Relaxed structures from a DFT study of the reaction Si (adatom) + Ge (top layer) → Si (top layer) + Ge (adatom) (incorporation of an adatom) on clean Ge(001)-2×1

They can include metastable forms and reference structures, such as a clean host or a free molecule. Learned potentials proposed many of the starting structures, and made any amorphous part.

A slab (Ge112H32Si), relaxed in r2SCAN+rVV10 with the first 64 atoms held:
145
Lattice="16.001 0 0 0 16.001 0 0 0 25" pbc="T T F"
H 2 0.829 6
H 6 0.829 6
H 10.001 0.829 6
H 14.001 0.829 6
H 2 3.171 6
H 6 3.171 6
H 10.001 3.171 6
H 14.001 3.171 6
H 2 4.829 6
H 6 4.829 6
H 10.001 4.829 6
H 14.001 4.829 6
H 2 7.171 6
H 6 7.171 6
H 10.001 7.171 6
H 14.001 7.171 6
H 2 8.83 6
H 6 8.83 6
H 10.001 8.83 6
H 14.001 8.83 6
H 2 11.172 6
H 6 11.172 6
H 10.001 11.172 6
H 14.001 11.172 6
H 2 12.83 6
H 6 12.83 6
H 10.001 12.83 6
H 14.001 12.83 6
H 2 15.172 6
H 6 15.172 6
H 10.001 15.172 6
H 14.001 15.172 6
Ge 2 2 7
Ge 6 2 7
Ge 10.001 2 7
Ge 14.001 2 7
Ge 2 6 7
Ge 6 6 7
Ge 10.001 6 7
Ge 14.001 6 7
Ge 2 10.001 7
Ge 6 10.001 7
Ge 10.001 10.001 7
Ge 14.001 10.001 7
Ge 2 14.001 7
Ge 6 14.001 7
Ge 10.001 14.001 7
Ge 14.001 14.001 7
Ge 0 2 8.414
Ge 4 2 8.414
Ge 8.001 2 8.414
Ge 12.001 2 8.414
Ge 0 6 8.414
Ge 4 6 8.414
Ge 8.001 6 8.414
Ge 12.001 6 8.414
Ge 0 10.001 8.414
Ge 4 10.001 8.414
Ge 8.001 10.001 8.414
Ge 12.001 10.001 8.414
Ge 0 14.001 8.414
Ge 4 14.001 8.414
Ge 8.001 14.001 8.414
Ge 12.001 14.001 8.414
Ge 4.026 0.005 9.838
Ge 7.947 0.002 9.837
Ge 11.998 0.002 9.841
Ge 15.937 0 9.824
Ge 4.049 3.991 9.808
Ge 7.988 3.999 9.82
Ge 12.07 3.996 9.82
Ge 15.99 3.999 9.821
Ge 3.993 8.011 9.806
Ge 7.945 8.002 9.817
Ge 12.026 8.008 9.816
Ge 15.94 8.003 9.82
Ge 4.066 11.999 9.828
Ge 7.985 11.996 9.83
Ge 12.054 11.993 9.836
Ge 15.985 12.001 9.824
Ge 1.969 0.004 11.144
Ge 10.037 3.943 11.133
Ge 2.032 4 11.142
Ge 1.965 8.001 11.147
Ge 9.984 7.995 11.133
Ge 2.03 12.006 11.143
Ge 9.96 0.018 11.194
Ge 10.02 11.987 11.173
Ge 13.969 0.002 11.328
Ge 6.01 3.967 11.293
Ge 14.039 3.99 11.323
Ge 5.953 8.031 11.277
Ge 13.979 8.004 11.325
Ge 6.035 12.01 11.343
Ge 14.029 12.006 11.334
Ge 5.99 0.027 11.358
Ge 2 2.004 12.536
Ge 2.023 5.999 12.534
Ge 10.111 5.97 12.46
Ge 1.995 10.005 12.529
Ge 1.999 14.005 12.535
Ge 9.956 2.014 12.613
Ge 9.967 9.96 12.572
Ge 9.998 13.989 12.556
Ge 5.934 6.009 12.652
Ge 6.04 2.028 12.849
Ge 13.988 1.996 12.794
Ge 14.035 5.998 12.767
Ge 5.977 9.993 12.793
Ge 14.01 10.003 12.792
Ge 6.001 14.014 12.803
Ge 13.994 14.005 12.795
Ge 8.078 6.025 13.806
Ge 0.082 1.87 14.126
Ge 3.918 2.142 14.127
Ge 11.915 2.155 14.147
Ge 11.959 5.813 14.103
Ge 3.947 5.872 14.128
Ge 0.108 6.12 14.117
Ge 0.092 9.867 14.134
Ge 3.899 10.136 14.128
Ge 11.917 10.15 14.137
Ge 3.91 13.883 14.131
Ge 11.909 13.89 14.143
Ge 0.083 14.132 14.129
Ge 8.038 9.885 14.186
Ge 8.083 14.163 14.151
Ge 8.115 2.046 14.256
Ge 3.013 0.015 14.916
Ge 11.007 0.028 14.914
Ge 0.998 3.992 14.916
Ge 3.03 7.995 14.908
Ge 11.124 7.968 14.859
Ge 0.984 12.004 14.916
Ge 8.98 12.03 14.969
Si 8.745 7.839 15.331
Ge 8.916 4.169 15.388
Ge 0.623 0.003 15.739
Ge 3.399 4.008 15.746
Ge 0.637 7.986 15.738
Ge 3.375 12.009 15.745
Ge 8.639 0.049 15.75
Ge 11.444 4.028 15.782
Ge 11.384 12.014 15.753
Ge 7.436 5.966 16.317

A slab (Ge112H32Si), relaxed in r2SCAN+rVV10 with the first 64 atoms held:
145
Lattice="16.001 0 0 0 16.001 0 0 0 25" pbc="T T F"
H 2 0.829 6
H 6 0.829 6
H 10.001 0.829 6
H 14.001 0.829 6
H 2 3.171 6
H 6 3.171 6
H 10.001 3.171 6
H 14.001 3.171 6
H 2 4.829 6
H 6 4.829 6
H 10.001 4.829 6
H 14.001 4.829 6
H 2 7.171 6
H 6 7.171 6
H 10.001 7.171 6
H 14.001 7.171 6
H 2 8.83 6
H 6 8.83 6
H 10.001 8.83 6
H 14.001 8.83 6
H 2 11.172 6
H 6 11.172 6
H 10.001 11.172 6
H 14.001 11.172 6
H 2 12.83 6
H 6 12.83 6
H 10.001 12.83 6
H 14.001 12.83 6
H 2 15.172 6
H 6 15.172 6
H 10.001 15.172 6
H 14.001 15.172 6
Ge 2 2 7
Ge 6 2 7
Ge 10.001 2 7
Ge 14.001 2 7
Ge 2 6 7
Ge 6 6 7
Ge 10.001 6 7
Ge 14.001 6 7
Ge 2 10.001 7
Ge 6 10.001 7
Ge 10.001 10.001 7
Ge 14.001 10.001 7
Ge 2 14.001 7
Ge 6 14.001 7
Ge 10.001 14.001 7
Ge 14.001 14.001 7
Ge 0 2 8.414
Ge 4 2 8.414
Ge 8.001 2 8.414
Ge 12.001 2 8.414
Ge 0 6 8.414
Ge 4 6 8.414
Ge 8.001 6 8.414
Ge 12.001 6 8.414
Ge 0 10.001 8.414
Ge 4 10.001 8.414
Ge 8.001 10.001 8.414
Ge 12.001 10.001 8.414
Ge 0 14.001 8.414
Ge 4 14.001 8.414
Ge 8.001 14.001 8.414
Ge 12.001 14.001 8.414
Ge 4.065 -0.001 9.828
Ge 15.985 0.001 9.824
Ge 4.026 4.006 9.839
Ge 7.944 4.001 9.834
Ge 11.999 4.002 9.839
Ge 15.936 4 9.825
Ge 4.051 7.991 9.808
Ge 7.991 8 9.822
Ge 12.071 7.997 9.819
Ge 15.991 7.998 9.82
Ge 3.994 12.01 9.807
Ge 7.942 12.002 9.815
Ge 12.026 12.007 9.816
Ge 15.939 12.002 9.82
Ge 7.986 15.997 9.831
Ge 12.052 15.994 9.836
Ge 2.029 0.005 11.143
Ge 1.968 4.003 11.144
Ge 2.033 7.999 11.142
Ge 10.041 7.953 11.139
Ge 1.965 12 11.146
Ge 9.982 12.002 11.128
Ge 9.958 4.015 11.185
Ge 10.019 15.985 11.176
Ge 6.034 0.011 11.341
Ge 14.028 0.004 11.332
Ge 13.967 4.003 11.331
Ge 6.012 7.969 11.293
Ge 14.041 7.987 11.321
Ge 5.953 12.029 11.281
Ge 13.977 11.999 11.328
Ge 5.989 4.029 11.36
Ge 1.997 2.003 12.535
Ge 2.002 6.003 12.537
Ge 2.023 9.999 12.533
Ge 10.11 9.987 12.464
Ge 1.992 14.005 12.529
Ge 9.996 1.99 12.556
Ge 9.96 6.008 12.6
Ge 9.964 13.959 12.573
Ge 5.94 10.007 12.658
Ge 6 2.014 12.804
Ge 13.992 2.003 12.795
Ge 13.987 5.997 12.797
Ge 14.036 9.989 12.769
Ge 5.973 13.996 12.791
Ge 14.007 14.003 12.788
Ge 6.045 6.031 12.85
Ge 8.084 10.01 13.822
Ge 3.908 1.883 14.131
Ge 11.907 1.885 14.143
Ge 0.081 2.131 14.128
Ge 0.083 5.869 14.127
Ge 3.922 6.144 14.129
Ge 11.907 6.149 14.146
Ge 11.96 9.81 14.109
Ge 3.946 9.874 14.126
Ge 0.109 10.117 14.117
Ge 0.088 13.867 14.132
Ge 3.896 14.138 14.128
Ge 11.916 14.143 14.132
Ge 8.08 2.175 14.154
Ge 8.035 13.895 14.179
Ge 8.127 6.062 14.251
Ge 0.981 0.002 14.914
Ge 3.013 4.017 14.916
Ge 11.007 4.024 14.917
Ge 1.001 7.991 14.917
Ge 3.027 11.997 14.907
Ge 11.142 11.961 14.876
Ge 8.978 0.04 14.965
Si 8.907 8.158 15.289
Ge 8.72 11.846 15.487
Ge 3.372 0.009 15.744
Ge 11.381 0.006 15.75
Ge 0.622 4.002 15.74
Ge 3.401 8.011 15.746
Ge 0.634 11.986 15.736
Ge 8.636 4.063 15.753
Ge 11.363 8.023 15.761
Ge 7.407 9.788 16.304

A slab (Ge112H32Si), relaxed in r2SCAN+rVV10 with the first 64 atoms held:
145
Lattice="16.001 0 0 0 16.001 0 0 0 25" pbc="T T F"
H 2 0.829 6
H 6 0.829 6
H 10.001 0.829 6
H 14.001 0.829 6
H 2 3.171 6
H 6 3.171 6
H 10.001 3.171 6
H 14.001 3.171 6
H 2 4.829 6
H 6 4.829 6
H 10.001 4.829 6
H 14.001 4.829 6
H 2 7.171 6
H 6 7.171 6
H 10.001 7.171 6
H 14.001 7.171 6
H 2 8.83 6
H 6 8.83 6
H 10.001 8.83 6
H 14.001 8.83 6
H 2 11.172 6
H 6 11.172 6
H 10.001 11.172 6
H 14.001 11.172 6
H 2 12.83 6
H 6 12.83 6
H 10.001 12.83 6
H 14.001 12.83 6
H 2 15.172 6
H 6 15.172 6
H 10.001 15.172 6
H 14.001 15.172 6
Ge 2 2 7
Ge 6 2 7
Ge 10.001 2 7
Ge 14.001 2 7
Ge 2 6 7
Ge 6 6 7
Ge 10.001 6 7
Ge 14.001 6 7
Ge 2 10.001 7
Ge 6 10.001 7
Ge 10.001 10.001 7
Ge 14.001 10.001 7
Ge 2 14.001 7
Ge 6 14.001 7
Ge 10.001 14.001 7
Ge 14.001 14.001 7
Ge 0 2 8.414
Ge 4 2 8.414
Ge 8.001 2 8.414
Ge 12.001 2 8.414
Ge 0 6 8.414
Ge 4 6 8.414
Ge 8.001 6 8.414
Ge 12.001 6 8.414
Ge 0 10.001 8.414
Ge 4 10.001 8.414
Ge 8.001 10.001 8.414
Ge 12.001 10.001 8.414
Ge 0 14.001 8.414
Ge 4 14.001 8.414
Ge 8.001 14.001 8.414
Ge 12.001 14.001 8.414
Ge 7.989 0.001 9.831
Ge 12.055 0 9.83
Ge 15.982 0.001 9.828
Ge 4.015 3.999 9.821
Ge 7.943 4.003 9.828
Ge 12.014 3.998 9.824
Ge 15.949 3.997 9.815
Ge 4.067 8.001 9.825
Ge 7.982 7.999 9.825
Ge 12.055 8.002 9.823
Ge 15.994 8.003 9.822
Ge 4.017 11.999 9.828
Ge 7.934 12.002 9.82
Ge 12.016 12.003 9.817
Ge 15.939 12 9.825
Ge 4.059 15.999 9.82
Ge 2.029 -0.001 11.144
Ge 1.972 4 11.143
Ge 2.037 8.003 11.146
Ge 10.025 8.002 11.148
Ge 1.968 11.999 11.145
Ge 9.973 12.001 11.125
Ge 10.03 0.01 11.168
Ge 9.977 4.01 11.156
Ge 5.97 3.992 11.323
Ge 13.982 3.98 11.307
Ge 6.03 7.993 11.338
Ge 14.03 8.004 11.315
Ge 5.974 11.989 11.338
Ge 13.966 12.002 11.329
Ge 6.023 15.993 11.323
Ge 14.022 15.999 11.337
Ge 1.994 2 12.533
Ge 2.009 5.999 12.531
Ge 9.985 6.013 12.539
Ge 2 10.002 12.539
Ge 9.955 10.008 12.511
Ge 1.995 14 12.533
Ge 9.983 13.99 12.534
Ge 9.983 2.019 12.564
Ge 14.047 5.986 12.738
Ge 5.991 1.987 12.776
Ge 13.991 2.001 12.798
Ge 6.002 5.981 12.787
Ge 6.015 9.993 12.809
Ge 14.004 9.996 12.788
Ge 5.994 13.996 12.788
Ge 13.993 13.997 12.798
Ge 3.911 1.865 14.121
Ge 0.082 2.127 14.127
Ge 8.048 2.148 14.146
Ge 0.098 5.864 14.122
Ge 8.102 5.949 14.113
Ge 3.92 6.124 14.126
Ge 11.971 6.066 14.057
Ge 3.918 9.867 14.133
Ge 11.872 9.973 14.082
Ge 0.085 10.127 14.137
Ge 8.128 10.108 14.14
Ge 0.083 13.867 14.13
Ge 8.073 13.87 14.136
Ge 3.908 14.125 14.126
Ge 11.898 14.142 14.128
Ge 11.905 1.897 14.151
Ge 8.961 0.015 14.894
Ge 3.015 3.994 14.911
Ge 0.988 7.995 14.915
Ge 3.012 11.995 14.918
Ge 0.982 15.998 14.912
Ge 10.993 4.019 14.952
Ge 10.949 12.052 14.957
Si 8.576 8.017 15.258
Ge 11.414 7.984 15.494
Ge 11.344 0.011 15.73
Ge 0.623 3.996 15.741
Ge 3.378 7.993 15.742
Ge 0.62 12 15.747
Ge 3.373 15.998 15.738
Ge 8.595 4.061 15.762
Ge 8.564 11.995 15.769
Ge 9.756 6.843 16.889

A slab (Ge112H32Si), relaxed in r2SCAN+rVV10 with the first 64 atoms held:
145
Lattice="16.001 0 0 0 16.001 0 0 0 25" pbc="T T F"
H 2 0.829 6
H 6 0.829 6
H 10.001 0.829 6
H 14.001 0.829 6
H 2 3.171 6
H 6 3.171 6
H 10.001 3.171 6
H 14.001 3.171 6
H 2 4.829 6
H 6 4.829 6
H 10.001 4.829 6
H 14.001 4.829 6
H 2 7.171 6
H 6 7.171 6
H 10.001 7.171 6
H 14.001 7.171 6
H 2 8.83 6
H 6 8.83 6
H 10.001 8.83 6
H 14.001 8.83 6
H 2 11.172 6
H 6 11.172 6
H 10.001 11.172 6
H 14.001 11.172 6
H 2 12.83 6
H 6 12.83 6
H 10.001 12.83 6
H 14.001 12.83 6
H 2 15.172 6
H 6 15.172 6
H 10.001 15.172 6
H 14.001 15.172 6
Ge 2 2 7
Ge 6 2 7
Ge 10.001 2 7
Ge 14.001 2 7
Ge 2 6 7
Ge 6 6 7
Ge 10.001 6 7
Ge 14.001 6 7
Ge 2 10.001 7
Ge 6 10.001 7
Ge 10.001 10.001 7
Ge 14.001 10.001 7
Ge 2 14.001 7
Ge 6 14.001 7
Ge 10.001 14.001 7
Ge 14.001 14.001 7
Ge 0 2 8.414
Ge 4 2 8.414
Ge 8.001 2 8.414
Ge 12.001 2 8.414
Ge 0 6 8.414
Ge 4 6 8.414
Ge 8.001 6 8.414
Ge 12.001 6 8.414
Ge 0 10.001 8.414
Ge 4 10.001 8.414
Ge 8.001 10.001 8.414
Ge 12.001 10.001 8.414
Ge 0 14.001 8.414
Ge 4 14.001 8.414
Ge 8.001 14.001 8.414
Ge 12.001 14.001 8.414
Ge 4.061 0.002 9.82
Ge 7.99 -0.001 9.831
Ge 12.056 -0.001 9.831
Ge 15.982 0 9.828
Ge 4.017 4.002 9.829
Ge 7.934 4 9.821
Ge 12.015 3.997 9.817
Ge 15.937 4.001 9.824
Ge 4.068 7.999 9.824
Ge 7.983 8.002 9.824
Ge 12.055 7.999 9.823
Ge 15.993 7.998 9.823
Ge 4.015 12.001 9.82
Ge 7.944 11.999 9.827
Ge 12.014 12.003 9.823
Ge 15.947 12.004 9.815
Ge 2.03 0.001 11.142
Ge 1.967 4 11.143
Ge 9.973 3.997 11.126
Ge 2.037 8.001 11.145
Ge 10.026 8 11.148
Ge 1.972 12.002 11.142
Ge 9.977 11.991 11.154
Ge 10.03 15.992 11.169
Ge 6.024 0.01 11.324
Ge 14.022 0 11.337
Ge 5.975 4.011 11.339
Ge 13.965 4.001 11.328
Ge 6.031 8.005 11.337
Ge 14.029 7.998 11.316
Ge 5.97 12.012 11.322
Ge 13.981 12.021 11.308
Ge 1.993 2.001 12.533
Ge 9.982 2.01 12.537
Ge 2.003 6 12.534
Ge 9.956 5.992 12.508
Ge 2.012 10.003 12.531
Ge 9.983 9.988 12.539
Ge 1.993 14.002 12.531
Ge 9.981 13.982 12.564
Ge 14.045 10.015 12.74
Ge 5.996 2.006 12.79
Ge 13.992 2.004 12.794
Ge 6.019 6.007 12.812
Ge 14.003 6.006 12.79
Ge 6 10.019 12.781
Ge 5.99 14.015 12.778
Ge 13.991 14 12.801
Ge 3.908 1.876 14.125
Ge 11.899 1.863 14.128
Ge 0.08 2.13 14.129
Ge 8.075 2.133 14.14
Ge 0.088 5.869 14.131
Ge 8.132 5.889 14.142
Ge 11.871 6.036 14.082
Ge 3.918 6.134 14.131
Ge 3.923 9.879 14.126
Ge 11.967 9.943 14.058
Ge 0.099 10.136 14.12
Ge 8.097 10.052 14.109
Ge 0.083 13.871 14.126
Ge 8.049 13.854 14.147
Ge 3.908 14.139 14.12
Ge 11.903 14.111 14.152
Ge 0.982 0 14.912
Ge 3.011 4.006 14.915
Ge 0.987 8.002 14.909
Ge 3.017 12.008 14.91
Ge 8.962 15.986 14.897
Ge 10.956 3.955 14.956
Ge 10.988 11.989 14.952
Si 8.579 7.986 15.253
Ge 11.404 8.026 15.49
Ge 3.372 0.005 15.738
Ge 0.619 3.998 15.745
Ge 3.378 8.008 15.739
Ge 0.626 12.003 15.741
Ge 11.346 15.997 15.733
Ge 8.576 4.006 15.776
Ge 8.589 11.938 15.76
Ge 9.751 9.156 16.895

A slab (Ge112H32Si), relaxed in r2SCAN+rVV10 with the first 64 atoms held:
145
Lattice="16.001 0 0 0 16.001 0 0 0 25" pbc="T T F"
H 2 0.829 6
H 6 0.829 6
H 10.001 0.829 6
H 14.001 0.829 6
H 2 3.171 6
H 6 3.171 6
H 10.001 3.171 6
H 14.001 3.171 6
H 2 4.829 6
H 6 4.829 6
H 10.001 4.829 6
H 14.001 4.829 6
H 2 7.171 6
H 6 7.171 6
H 10.001 7.171 6
H 14.001 7.171 6
H 2 8.83 6
H 6 8.83 6
H 10.001 8.83 6
H 14.001 8.83 6
H 2 11.172 6
H 6 11.172 6
H 10.001 11.172 6
H 14.001 11.172 6
H 2 12.83 6
H 6 12.83 6
H 10.001 12.83 6
H 14.001 12.83 6
H 2 15.172 6
H 6 15.172 6
H 10.001 15.172 6
H 14.001 15.172 6
Ge 2 2 7
Ge 6 2 7
Ge 10.001 2 7
Ge 14.001 2 7
Ge 2 6 7
Ge 6 6 7
Ge 10.001 6 7
Ge 14.001 6 7
Ge 2 10.001 7
Ge 6 10.001 7
Ge 10.001 10.001 7
Ge 14.001 10.001 7
Ge 2 14.001 7
Ge 6 14.001 7
Ge 10.001 14.001 7
Ge 14.001 14.001 7
Ge 0 2 8.414
Ge 4 2 8.414
Ge 8.001 2 8.414
Ge 12.001 2 8.414
Ge 0 6 8.414
Ge 4 6 8.414
Ge 8.001 6 8.414
Ge 12.001 6 8.414
Ge 0 10.001 8.414
Ge 4 10.001 8.414
Ge 8.001 10.001 8.414
Ge 12.001 10.001 8.414
Ge 0 14.001 8.414
Ge 4 14.001 8.414
Ge 8.001 14.001 8.414
Ge 12.001 14.001 8.414
Ge 4.055 -0.002 9.835
Ge 12.062 0.001 9.825
Ge 4.015 4.005 9.831
Ge 7.934 4 9.825
Ge 12.015 3.999 9.824
Ge 15.948 4.008 9.836
Ge 4.055 8 9.816
Ge 8.008 7.991 9.806
Ge 12.064 7.999 9.818
Ge 15.979 7.995 9.818
Ge 4.011 12.001 9.824
Ge 7.945 12.01 9.807
Ge 12.008 12.003 9.82
Ge 15.931 12.004 9.822
Ge 7.975 15.996 9.838
Ge 15.999 15.999 9.838
Ge 9.967 3.993 11.139
Ge 2.02 8.009 11.137
Ge 10.04 7.998 11.143
Ge 1.961 12.045 11.143
Ge 9.963 11.999 11.137
Ge 10.03 15.996 11.147
Ge 1.981 4.019 11.174
Ge 2.038 15.987 11.186
Ge 14.031 0.001 11.328
Ge 5.97 3.99 11.342
Ge 13.972 3.999 11.334
Ge 6.047 7.97 11.275
Ge 14.025 8.001 11.324
Ge 5.988 12.027 11.299
Ge 13.959 12.012 11.322
Ge 6.013 15.975 11.356
Ge 10.001 1.998 12.537
Ge 10.008 5.993 12.523
Ge 1.9 10.022 12.486
Ge 9.975 10.001 12.528
Ge 9.996 13.992 12.535
Ge 2.003 2.013 12.552
Ge 2.034 6.044 12.573
Ge 2.038 13.992 12.6
Ge 6.064 9.984 12.66
Ge 6.002 1.987 12.801
Ge 14.008 2 12.795
Ge 6.033 6.008 12.788
Ge 13.997 6.003 12.791
Ge 13.967 10.007 12.768
Ge 5.963 13.974 12.846
Ge 14.009 14.007 12.791
Ge 3.928 9.958 13.838
Ge 3.92 1.834 14.146
Ge 11.918 1.873 14.129
Ge 0.093 2.124 14.142
Ge 8.091 2.128 14.136
Ge 0.088 5.868 14.135
Ge 8.105 5.906 14.139
Ge 11.908 6.131 14.126
Ge 11.887 9.888 14.11
Ge 8.054 10.086 14.139
Ge 0.033 10.196 14.116
Ge 0.084 13.858 14.142
Ge 8.082 13.855 14.13
Ge 11.916 14.132 14.124
Ge 3.969 6.098 14.174
Ge 3.879 13.979 14.237
Si 8.991 8.007 14.817
Ge 11.019 4.001 14.919
Ge 0.862 8.047 14.895
Ge 11.003 12.011 14.922
Ge 0.992 15.984 14.916
Ge 8.986 15.99 14.915
Ge 3.025 3.963 14.96
Ge 3.09 11.874 15.387
Ge 3.288 8.127 15.498
Ge 11.375 0 15.736
Ge 8.625 4.013 15.746
Ge 11.286 8.015 15.695
Ge 8.598 11.976 15.745
Ge 0.625 4 15.752
Ge 0.556 11.992 15.782
Ge 3.363 15.957 15.75
Ge 4.647 10.168 16.298

A slab (Ge112H32Si), relaxed in r2SCAN+rVV10 with the first 64 atoms held:
145
Lattice="16.001 0 0 0 16.001 0 0 0 25" pbc="T T F"
H 2 0.829 6
H 6 0.829 6
H 10.001 0.829 6
H 14.001 0.829 6
H 2 3.171 6
H 6 3.171 6
H 10.001 3.171 6
H 14.001 3.171 6
H 2 4.829 6
H 6 4.829 6
H 10.001 4.829 6
H 14.001 4.829 6
H 2 7.171 6
H 6 7.171 6
H 10.001 7.171 6
H 14.001 7.171 6
H 2 8.83 6
H 6 8.83 6
H 10.001 8.83 6
H 14.001 8.83 6
H 2 11.172 6
H 6 11.172 6
H 10.001 11.172 6
H 14.001 11.172 6
H 2 12.83 6
H 6 12.83 6
H 10.001 12.83 6
H 14.001 12.83 6
H 2 15.172 6
H 6 15.172 6
H 10.001 15.172 6
H 14.001 15.172 6
Ge 2 2 7
Ge 6 2 7
Ge 10.001 2 7
Ge 14.001 2 7
Ge 2 6 7
Ge 6 6 7
Ge 10.001 6 7
Ge 14.001 6 7
Ge 2 10.001 7
Ge 6 10.001 7
Ge 10.001 10.001 7
Ge 14.001 10.001 7
Ge 2 14.001 7
Ge 6 14.001 7
Ge 10.001 14.001 7
Ge 14.001 14.001 7
Ge 0 2 8.414
Ge 4 2 8.414
Ge 8.001 2 8.414
Ge 12.001 2 8.414
Ge 0 6 8.414
Ge 4 6 8.414
Ge 8.001 6 8.414
Ge 12.001 6 8.414
Ge 0 10.001 8.414
Ge 4 10.001 8.414
Ge 8.001 10.001 8.414
Ge 12.001 10.001 8.414
Ge 0 14.001 8.414
Ge 4 14.001 8.414
Ge 8.001 14.001 8.414
Ge 12.001 14.001 8.414
Ge 7.991 0 9.823
Ge 3.994 4.011 9.807
Ge 7.942 4 9.815
Ge 12.022 4.006 9.819
Ge 15.938 4.002 9.82
Ge 4.064 8 9.826
Ge 7.987 7.996 9.83
Ge 12.056 7.994 9.833
Ge 15.986 8.001 9.824
Ge 4.027 12.005 9.839
Ge 7.943 12.004 9.833
Ge 12 12.002 9.838
Ge 15.937 12 9.825
Ge 4.053 15.992 9.81
Ge 12.069 15.997 9.822
Ge 15.991 15.999 9.82
Ge 2.033 -0.002 11.141
Ge 1.964 4 11.146
Ge 9.978 3.99 11.133
Ge 2.03 8.005 11.143
Ge 1.969 12.004 11.144
Ge 10.039 15.956 11.145
Ge 10.024 7.987 11.17
Ge 9.959 12.019 11.181
Ge 5.953 4.032 11.281
Ge 13.976 4.002 11.327
Ge 6.032 8.013 11.337
Ge 14.03 8.004 11.331
Ge 13.968 12 11.33
Ge 6.014 15.972 11.297
Ge 14.04 15.989 11.322
Ge 5.99 12.026 11.359
Ge 2.021 1.998 12.531
Ge 10.096 1.98 12.487
Ge 1.993 6.004 12.529
Ge 1.999 10.003 12.536
Ge 9.997 9.994 12.546
Ge 2.002 14.004 12.537
Ge 9.966 5.958 12.561
Ge 9.96 14.008 12.602
Ge 5.941 2.012 12.66
Ge 14.034 1.993 12.768
Ge 5.977 6.002 12.79
Ge 14.007 6.004 12.79
Ge 6.005 10.011 12.803
Ge 13.995 10 12.797
Ge 6.041 14.027 12.846
Ge 13.99 13.994 12.793
Ge 8.072 2.048 13.844
Ge 11.966 1.807 14.116
Ge 3.944 1.875 14.122
Ge 0.108 2.119 14.115
Ge 0.09 5.867 14.134
Ge 3.899 6.138 14.128
Ge 11.908 6.131 14.124
Ge 3.911 9.882 14.131
Ge 11.901 9.887 14.136
Ge 0.084 10.131 14.13
Ge 0.083 13.87 14.126
Ge 3.92 14.143 14.128
Ge 11.915 14.147 14.144
Ge 8.042 5.939 14.18
Ge 8.085 10.127 14.163
Ge 8.121 14.017 14.243
Ge 3.028 3.997 14.907
Ge 11.143 3.957 14.894
Ge 0.984 8.002 14.916
Si 8.995 8.036 14.869
Ge 3.015 12.016 14.916
Ge 11.009 12.023 14.922
Ge 0.999 15.993 14.916
Ge 8.906 0.131 15.393
Ge 8.715 3.889 15.497
Ge 3.4 0.011 15.743
Ge 0.636 3.986 15.737
Ge 3.375 8.009 15.745
Ge 11.3 8.003 15.707
Ge 0.624 12.003 15.74
Ge 11.441 0.012 15.782
Ge 8.634 12.031 15.757
Ge 7.356 1.847 16.307
